Relaxed surfaces of Ca2GeZn3 (P-6m2)

Miller indices refer to the conventional cell with roughly a = 4.3 Å, c = 7.9 Å. A slab's termination, or an adsorbate's site, needn't be the most stable one. Unless it was free, the lattice is the bulk crystal's, which may come from another functional.

A (10-12) slab (10 Ca, 5 Ge and 15 Zn atoms), relaxed in r2SCAN+rVV10 with the first 6 atoms held:
30
Lattice="4.3494 0 0 0 10.7465 0 0 0 26.6603" pbc="T T F"
Ge 2.175 4.586 12.882
Zn 0 9.959 12.882
Ca 2.175 1.428 13.3
Ca 0 6.863 13.36
Zn 0 3.705 13.778
Zn 2.175 9.079 13.778
Ca 0 1.6 7.662
Ca 2.175 7.124 7.758
Ge 2.175 10.27 7.88
Zn 0 4.956 8.062
Zn 2.175 3.875 8.593
Zn 0 9.342 8.687
Zn 2.175 1.481 9.814
Ge 0 6.972 9.921
Zn 2.175 5.91 10.707
Zn 0 0.626 10.803
Ca 0 3.661 10.79
Ca 2.175 9.143 10.826
Ca 0 9.958 15.807
Ge 0 2.361 15.901
Ca 2.175 4.624 15.887
Zn 2.175 7.768 15.996
Zn 2.175 1.459 16.811
Zn 0 6.694 16.878
Ge 2.175 9.88 18.026
Zn 0 4.36 18.098
Zn 0 8.667 18.551
Zn 2.175 3.377 18.721
Ca 0 1.16 18.928
Ca 2.175 6.61 18.996

A (10-12) slab (14 Ca, 7 Ge and 21 Zn atoms), relaxed in r2SCAN+rVV10 with the first 6 atoms held:
42
Lattice="4.3494 0 0 0 10.7465 0 0 0 32.0328" pbc="T T F"
Ge 0 1.945 15.569
Zn 2.175 7.318 15.569
Ca 2.175 4.222 16.047
Ca 0 9.534 15.986
Zn 2.175 1.065 16.464
Zn 0 6.438 16.464
Ca 0 1.736 7.734
Ca 2.175 7.225 7.819
Ge 2.175 10.381 7.956
Zn 0 5.074 8.165
Zn 2.175 3.981 8.69
Zn 0 9.45 8.741
Zn 2.175 1.599 9.869
Ge 0 7.13 10.004
Zn 2.175 5.987 10.719
Zn 0 0.71 10.815
Ca 0 3.748 10.87
Ca 2.175 9.247 10.897
Ge 2.175 4.687 12.937
Zn 0 10.046 12.942
Ca 2.175 1.495 13.228
Ca 0 6.906 13.278
Zn 0 3.845 13.928
Zn 2.175 9.195 13.888
Zn 0 4.465 18.08
Ge 2.175 9.986 18.169
Ca 2.175 6.781 18.715
Ca 0 1.447 18.881
Zn 0 8.947 18.954
Zn 2.175 3.596 19.071
Ca 0 4.468 21.081
Ge 0 7.591 21.104
Ca 2.175 9.875 21.184
Zn 2.175 2.295 21.318
Zn 2.175 6.717 22.081
Zn 0 1.203 22.197
Ge 2.175 4.395 23.309
Zn 0 9.624 23.401
Zn 0 3.184 23.834
Zn 2.175 8.626 23.991
Ca 0 6.419 24.207
Ca 2.175 1.116 24.294

A (0001) slab (4 Ca, 2 Ge and 6 Zn atoms), relaxed in r2SCAN+rVV10 with the first 6 atoms held:
12
Lattice="4.3494 0 0 -2.1747 3.7666 0 0 0 28.4751" pbc="T T F"
Zn 2.175 1.256 11.342
Ge 0 2.511 11.342
Ca 0 0 13.301
Zn 2.175 1.256 15.174
Zn 0 2.511 15.174
Ca 0 0 17.047
Zn 2.175 1.256 7.616
Zn 0 2.511 7.623
Ca 0 0 9.394
Zn 2.175 1.256 18.776
Ge 0 2.511 19.28
Ca 0 0 20.882

A (10-10) slab (16 Ca, 8 Ge and 24 Zn atoms), relaxed in r2SCAN+rVV10 with the first 16 atoms held:
48
Lattice="8.6987 0 0 4.3494 7.664 0 0 0 28.831" pbc="T T F"
Ge 0 0 12.532
Ge 4.349 0 12.532
Zn 4.349 3.832 12.532
Zn 8.699 3.832 12.532
Zn 2.175 0 13.788
Zn 6.524 0 13.788
Zn 2.175 3.832 13.788
Zn 6.524 3.832 13.788
Ca 4.349 1.959 15.043
Ca 8.699 1.959 15.043
Ca 4.349 5.705 15.043
Ca 8.699 5.705 15.043
Ge 2.175 0 16.299
Ge 6.524 0 16.299
Zn 2.175 3.832 16.299
Zn 6.524 3.832 16.299
Ca 4.349 5.738 7.638
Ca 8.699 5.735 7.649
Ca 4.349 1.945 7.663
Ca 8.699 1.945 7.664
Ge 2.173 0.01 8.691
Ge 6.526 0.01 8.691
Zn 6.523 3.849 8.706
Zn 10.874 3.849 8.706
Zn 8.699 3.847 10.008
Zn 4.349 3.85 10.004
Zn 4.349 7.649 10.042
Zn 8.699 7.66 10.042
Ca 2.174 1.944 11.257
Ca 6.524 1.944 11.257
Ca 6.528 5.726 11.26
Ca 10.869 5.726 11.26
Zn 4.349 3.775 17.585
Zn 8.699 4.171 17.639
Zn 8.699 7.344 17.61
Zn 4.349 7.459 17.556
Ca 2.058 1.953 18.55
Ca 6.641 1.953 18.55
Ca 6.298 5.63 19.052
Ca 11.1 5.63 19.052
Ge 8.699 0.133 20.108
Ge 8.699 7.084 20.119
Zn 8.699 4.272 20.221
Zn 4.349 2.31 20.563
Zn 2.321 0.53 21.009
Zn 6.378 0.53 21.009
Zn 1.893 3.09 21.213
Zn 6.805 3.09 21.213

A (10-11) slab (10 Ca, 5 Ge and 15 Zn atoms), relaxed in r2SCAN+rVV10 with the first 15 atoms held:
30
Lattice="4.3494 0 0 2.1747 8.5396 0 0 0 31.6215" pbc="T T F"
Zn 2.175 0.67 12.017
Ca 2.175 6.975 12.318
Ge 4.349 4.663 12.581
Zn 2.175 4.109 13.707
Ca 4.349 1.797 13.97
Zn 4.349 8.102 14.271
Zn 2.175 7.548 15.398
Ca 4.349 5.314 15.698
Ge 2.175 3.002 15.961
Zn 4.349 2.448 17.088
Ca 2.175 0.136 17.351
Zn 2.175 6.441 17.651
Zn 4.349 5.887 18.778
Ca 2.175 3.652 19.079
Ge 4.349 1.34 19.342
Zn 2.175 4.367 8.116
Zn 4.349 3.006 8.778
Ca 2.175 0.126 8.851
Ge 2.175 6.61 9.264
Zn 4.349 5.656 10.145
Zn 4.349 1.185 10.768
Ca 2.175 3.438 10.797
Zn 2.175 0.777 20.456
Ca 2.175 7.049 20.592
Zn 4.349 4.837 21.161
Zn 2.175 4.371 22.39
Ca 4.349 1.898 22.486
Ge 4.349 8.168 22.672
Zn 2.175 7.214 23.492
Ca 4.349 5.397 24.229

A (10-14) slab (14 Ca, 7 Ge and 21 Zn atoms), relaxed in r2SCAN+rVV10 with the first 16 atoms held:
42
Lattice="4.3494 0 0 0 16.9038 0 0 0 27.0511" pbc="T T F"
Zn 0 7.45 11.533
Ge 0 15.902 11.533
Zn 2.175 6.331 12.102
Zn 2.175 14.783 12.102
Ca 2.175 9.419 12.633
Ca 2.175 1.006 12.71
Zn 2.175 4.093 13.241
Ge 2.175 12.545 13.241
Zn 0 2.974 13.81
Zn 0 11.426 13.81
Ca 0 6.061 14.341
Ca 0 14.552 14.418
Zn 0 0.736 14.949
Ge 0 9.188 14.949
Zn 2.175 8.069 15.518
Zn 2.175 16.521 15.518
Ca 0 2.934 7.759
Zn 0 14.16 8.159
Ge 0 5.875 8.496
Zn 2.175 13.142 8.78
Zn 2.175 4.76 8.977
Ca 2.175 7.798 9.181
Ca 2.175 16.148 9.226
Ge 2.175 2.233 9.613
Zn 2.175 10.918 9.917
Zn 0 1.295 10.527
Zn 0 9.764 10.466
Ca 0 12.803 10.96
Ca 0 4.306 11.123
Ca 2.175 2.791 15.949
Ca 2.175 11.186 16.093
Zn 2.175 14.231 16.637
Ge 2.175 5.915 16.775
Zn 0 4.711 17.192
Zn 0 13.072 17.153
Ca 0 16.197 17.754
Ca 0 7.824 17.868
Zn 0 10.857 18.264
Zn 2.175 1.244 18.395
Ge 0 2.528 18.461
Zn 2.175 9.821 18.881
Ca 2.175 4.343 19.374
